Relaxed structures: Zn0.6875Mg0.3125Se/ZnSe on GaAs(001)

Each layer is strained to the substrate's lattice, and an alloy is one quasirandom cell.

A superlattice of the two layers (Mg6Se48Zn42), relaxed in r2SCAN:
96
Lattice="7.9917 0 0 0 7.9917 0 0 0 34.4663" pbc="T T T"
Zn 0.006 0.008 0.768
Zn 3.99 3.989 0.778
Zn 7.989 4 0.781
Mg 4.004 7.986 0.777
Se 1.941 0.005 2.238
Se 1.993 4.005 2.207
Se 5.993 4.003 2.214
Se 6.063 7.987 2.249
Zn 1.975 2.008 3.637
Zn 6.018 2.003 3.64
Zn 1.974 6.001 3.646
Zn 6.021 5.991 3.664
Se 3.994 1.958 5.017
Se 3.986 6.049 5.04
Se 0.005 2.006 5.086
Se 0.015 5.984 5.113
Zn 0.013 0.015 6.52
Zn 3.977 0.022 6.508
Zn 0.024 3.977 6.526
Mg 3.986 3.991 6.526
Se 5.989 0 7.921
Se 1.997 0.045 7.98
Se 1.945 3.939 8.032
Se 6.056 4.002 7.97
Zn 1.971 1.983 9.508
Mg 6.012 1.995 9.494
Mg 1.981 5.993 9.518
Mg 6.027 6.001 9.509
Se 0.048 1.983 11.042
Se 3.943 2.035 10.968
Se 4.005 5.94 11.028
Se 0.006 6.007 11.107
Zn 0.022 0.018 12.516
Mg 3.991 0.005 12.495
Zn 0.018 3.978 12.489
Zn 3.98 3.971 12.479
Se 2 3.989 13.928
Se 5.994 3.979 13.9
Se 1.957 0.003 13.997
Se 6.049 0.009 13.972
Zn 1.987 2.015 15.383
Zn 6.008 2.015 15.372
Zn 1.987 5.973 15.372
Zn 6.009 5.97 15.351
Se 4.001 2.007 16.78
Se 7.99 2.011 16.805
Se 4.003 5.977 16.768
Se 7.987 5.976 16.793
Zn 3.999 3.994 18.213
Zn 7.99 3.997 18.224
Zn 3.998 7.984 18.185
Zn 7.989 7.987 18.198
Se 2.003 3.997 19.625
Se 5.989 3.997 19.63
Se 2.001 7.99 19.608
Se 5.989 7.991 19.613
Zn 1.998 1.993 21.036
Zn 5.989 1.994 21.039
Zn 1.998 5.998 21.038
Zn 5.989 5.998 21.041
Se 3.993 1.998 22.454
Se 7.991 1.998 22.45
Se 3.993 5.996 22.455
Se 7.99 5.996 22.452
Zn 3.993 0.001 23.87
Zn 7.989 0.001 23.869
Zn 3.993 3.997 23.87
Zn 7.989 3.997 23.869
Se 1.996 0.002 25.284
Se 5.991 0.002 25.283
Se 1.995 3.998 25.287
Se 5.991 3.998 25.286
Zn 1.997 1.998 26.702
Zn 5.988 1.998 26.701
Zn 1.996 5.998 26.702
Zn 5.988 5.998 26.702
Se 3.993 1.996 28.124
Se 7.988 1.992 28.114
Se 3.993 5.999 28.124
Se 7.988 6.003 28.115
Zn 7.988 0.002 29.547
Zn 3.993 3.997 29.539
Zn 7.989 3.997 29.517
Zn 3.992 0.002 29.553
Se 1.983 3.997 30.938
Se 6.003 3.997 30.937
Se 1.992 0.001 30.971
Se 5.993 0.001 30.971
Zn 1.982 2.015 32.373
Zn 6.005 2.016 32.371
Zn 1.982 5.978 32.375
Zn 6.006 5.978 32.374
Se 7.989 2.007 33.814
Se 3.995 2.051 33.765
Se 3.995 5.933 33.764
Se 7.99 5.994 33.814
